Relaxed structures from a DFT study of interstitial H in a stack of amorphous Al2O3 between TiN(001) electrodes

They can include metastable forms and reference structures, such as a clean host or a free molecule. Learned potentials proposed many of the starting structures, and made any amorphous part.

A periodic cell (Al68HN65O102Ti65), relaxed in r2SCAN:
301
Lattice="10.79 0 0 0 10.79 0 0.0712 -0.8978 25.9764" pbc="T T T"
N 6.678 0.226 0.044
N 8.297 2.719 0.022
Ti 10.282 3.115 0.018
Ti 1.207 5.712 0.023
Ti 9.51 7.33 0.044
N 0.835 7.715 0.001
N 9.121 9.354 0.034
Ti 8.701 0.624 0.066
Ti 2.068 1.438 0.084
Ti 5.506 6.507 0.057
N 7.48 6.915 0.076
Ti 2.901 8.17 0.092
Ti 7.122 8.988 0.128
Ti 0.355 9.703 0.116
Ti 4.637 10.636 0.092
Ti 1.66 3.563 1.992
N 3.753 3.975 2.029
Ti 3.33 6.044 2.028
Ti 6.652 0.248 2.145
N 8.73 0.655 2.146
Ti 0.009 1.095 2.114
N 2.08 1.491 2.107
Ti 4.149 1.903 2.061
N 6.238 2.316 2.075
Ti 8.321 2.725 2.125
N 10.38 3.151 2.084
Ti 5.826 4.396 2.076
N 7.893 4.802 2.098
Ti 9.961 5.205 2.088
N 1.248 5.641 2.051
N 5.407 6.465 2.106
Ti 7.474 6.879 2.147
N 9.55 7.292 2.132
Ti 0.844 7.706 2.1
N 2.91 8.128 2.116
Ti 4.992 8.545 2.091
N 7.063 8.959 2.13
N 0.425 9.787 2.148
Ti 2.5 10.207 2.079
N 4.575 10.622 2.114
Ti 9.138 9.366 2.171
Ti 3.89 3.962 4.126
Ti 1.198 5.778 4.137
N 10.796 1.07 4.228
Ti 2.089 1.431 4.189
N 4.17 1.895 4.199
Ti 6.258 2.306 4.231
N 8.306 2.724 4.226
Ti 10.329 3.144 4.197
N 1.643 3.525 4.158
N 5.848 4.392 4.197
Ti 7.872 4.801 4.234
N 9.956 5.222 4.2
N 3.317 6.038 4.186
Ti 5.384 6.469 4.206
N 7.474 6.882 4.247
N 0.822 7.733 4.248
Ti 2.919 8.132 4.205
N 4.99 8.539 4.203
Ti 0.424 9.762 4.241
N 2.5 10.193 4.21
Ti 4.569 10.621 4.211
N 6.654 0.232 4.25
Ti 8.732 0.652 4.259
Ti 9.539 7.292 4.26
Ti 7.06 8.952 4.264
N 9.126 9.371 4.278
H 2.107 4.217 4.785
N 4.56 -0.179 6.314
Ti 10.799 1.073 6.347
N 2.075 1.469 6.305
Ti 4.133 1.916 6.331
N 6.233 2.308 6.31
Ti 8.323 2.718 6.341
N 3.725 3.955 6.273
Ti 5.78 4.379 6.314
N 7.892 4.801 6.33
Ti 10.007 5.226 6.314
N 1.247 5.617 6.307
N 5.386 6.453 6.309
N 2.902 8.11 6.334
Ti 4.973 8.524 6.32
N 7.054 8.947 6.345
Ti 2.485 10.202 6.345
Ti 6.641 0.212 6.356
N 8.722 0.651 6.373
N 10.378 3.143 6.357
Ti 3.305 6.005 6.359
Ti 7.477 6.892 6.362
N 9.55 7.286 6.367
Ti 0.832 7.684 6.402
Ti 9.132 9.366 6.383
N 0.417 9.774 6.353
Ti 1.639 3.518 6.498
Ti 4.486 -0.248 8.345
Ti 6.299 2.381 8.324
Ti 3.814 3.962 8.333
Ti 7.889 4.752 8.349
Ti 5.389 6.448 8.338
Ti 8.806 0.709 8.414
Ti 2.005 1.408 8.352
N 5.826 4.379 8.44
N 9.956 5.234 8.416
Ti 1.22 5.659 8.37
Ti 9.561 7.223 8.385
Ti 2.945 8.171 8.411
N 4.978 8.527 8.444
Ti 6.973 8.932 8.369
Ti 0.463 9.775 8.387
N 6.637 0.225 8.547
N 10.791 1.06 8.514
N 4.154 1.893 8.511
N 8.304 2.726 8.511
Ti 10.286 3.18 8.453
N 1.646 3.566 8.543
N 2.476 10.19 8.489
N 3.353 6.025 8.591
N 7.467 6.863 8.611
N 9.137 9.341 8.598
N 0.816 7.684 8.67
Al 6.571 0.353 10.427
Al 4.128 1.893 10.439
Al 1.631 3.512 10.448
O 4.653 -0.061 10.476
O 2.197 1.595 10.48
O 6.091 2.221 10.489
O 10.597 3.565 10.533
O 3.531 3.883 10.462
Al 3.539 5.868 10.512
Al 7.207 6.81 10.507
O 7.219 8.8 10.52
O 8.513 0.339 10.606
O 7.864 5 10.632
O 5.4 6.41 10.631
O 2.816 8.111 10.563
Al 9.136 9.311 10.582
O 0.289 9.605 10.622
Al 0.917 7.772 10.703
O 1.569 5.791 10.757
O 9.672 7.486 10.888
Al 1.223 0.23 11.195
Al 6.825 3.641 11.319
Al 3.774 9.378 11.373
Al 9.361 4.346 11.464
O 8.346 2.892 11.95
O 10.722 1.123 12.047
Al 8.911 1.192 12.129
O 6.626 0.044 12.204
O 4.346 1.89 12.25
O 2.476 10.29 12.239
O 1.664 3.436 12.252
O 3.574 6.011 12.332
Al 6.858 8.998 12.325
O 7.264 7.092 12.378
O 5.055 8.612 12.427
Al 5.344 6.451 12.538
O 8.725 9.168 12.548
O 5.958 4.58 12.576
Al 1.827 5.888 12.57
O 0.959 7.51 12.676
O 9.754 5.449 12.849
Al 9.176 7.265 12.753
Al 3.106 2.778 13.003
Al 0.595 2.285 13.145
Al 5.535 0.95 13.224
O 8.874 0.64 13.854
O 2.051 1.604 13.85
O 1.477 5.033 14.046
Al 2.676 -0.167 14.104
O 4.496 -0.095 14.128
O 6.398 2.159 14.076
Al 5.707 3.701 14.073
O 10.117 2.95 14.168
O 3.91 3.659 14.284
O 5.196 6.998 14.297
Al 1.309 8.284 14.267
O 2.978 8.762 14.355
Al 4.777 8.817 14.385
Al 8.602 9.683 14.352
Al 10.59 4.677 14.482
O 6.783 9.412 14.521
O 9.301 7.97 14.584
O 0.792 9.978 14.668
Al 9.092 1.679 15.282
O 6.26 4.742 15.395
Al 2.616 4.087 15.474
O 9.405 5.457 15.551
Al 4.932 5.953 15.632
O 0.874 7.17 15.557
O 3.207 5.671 15.943
O 2.681 0.472 15.972
O 0.92 3.953 16.048
O 8.385 -0.112 16.15
Al 9.948 7.139 16.121
Al 0.969 0.088 16.155
Al 7.932 4.72 16.185
Al 6.437 10.089 16.246
O 8.113 2.885 16.287
O 4.908 9.076 16.292
O 10.57 1.425 16.367
O 5.801 1.018 16.633
Al 4.013 1.33 16.754
O 3.465 3.054 16.863
Al 1.818 6.255 16.938
O 5.175 6.538 17.244
O 9.866 8.61 17.242
Al 0.348 2.876 17.277
Al 6.814 2.258 17.42
Al 4.2 8.021 17.536
O 7.751 5.721 17.561
O 2.446 7.821 17.64
O 1.065 -0.595 17.802
O 0.182 6.548 17.763
O 7.056 9.433 17.849
Al 8.78 9.892 17.772
O 6.008 3.657 18.13
Al 0.736 8.4 18.111
Al 6.195 5.456 18.22
O 1.933 4.962 18.277
O 3.832 0.743 18.393
O 1.527 2.203 18.408
O 10.065 3.774 18.377
Al 2.85 3.487 18.587
Al 2.086 0.548 18.675
O 7.902 1.492 18.703
Al 0.217 5.276 19.084
O 4.762 8.102 19.204
Al 8.918 2.84 19.354
Al 6.309 8.892 19.363
O 9.274 9.966 19.517
O 5.47 5.512 19.824
O 0.476 8.325 19.874
O 9.641 6.173 20.026
O 5.732 1.911 20.079
O 3.742 3.324 20.099
O 7.757 3.884 20.135
O 5.761 -0.474 20.179
Al 4.324 0.738 20.207
Al 6.99 0.785 20.199
Al 5.702 3.685 20.154
O 7.544 7.99 20.18
Al 9.436 8.014 20.242
O 2.482 0.231 20.279
O 10.016 1.949 20.422
Al 4.505 6.845 20.52
O 0.913 4.475 20.601
O 2.777 6.731 20.689
Al 9.66 0.248 20.931
Al 8.653 5.119 21.048
Al 1.715 8.044 21.141
Al 0.204 3.062 21.491
O 7.987 0.371 21.576
Al 1.655 5.423 21.934
O 5.361 7.565 21.88
O 0.176 0.041 22.024
Al 2.028 0.381 21.974
O 3.994 1.109 21.981
O 1.735 2.322 22.041
Al 3.778 3.099 22.029
O 5.571 3.702 21.983
Al 7.277 7.692 21.975
O 9.166 8.2 22.001
O 9.664 4.096 22.065
O 7.489 5.912 22.065
O 2.384 9.321 22.096
O 0.825 6.952 22.228
O 3.231 4.836 22.446
Al 6.607 4.676 23.063
Al 10.351 7.675 23.225
Al 7.412 -0.199 23.28
O 6.84 8.83 23.337
O 0.957 4.42 23.559
Al 5.069 8.164 23.602
Al 4.428 0.888 23.783
O 6.216 0.975 23.827
O 3.573 2.65 23.841
Al 9.797 4.497 23.843
Al 10.732 0.136 23.882
O 1.992 0.36 23.857
O 10.684 2.025 23.922
Al 1.63 2.656 23.91
Al 3.731 5.637 23.918
O 5.485 5.71 23.941
O 3.311 7.403 23.857
Al 2.463 9.205 23.899
O 4.299 9.786 23.901
O 8.975 -0.22 24.015
O 7.977 4.051 23.984
O 9.655 6.297 24.004
O 0.511 8.989 24
N 3.387 5.175 25.713
N 4.24 0.978 25.832
N 1.734 2.661 25.847
N 10.022 4.302 25.827
N 5.139 7.716 25.805
N 0.073 0.152 25.933
N 5.894 3.495 25.914
N 2.545 9.28 25.893
Ti 6.384 1.41 25.952
Ti 3.905 3.06 25.953
Ti 7.888 3.877 25.955
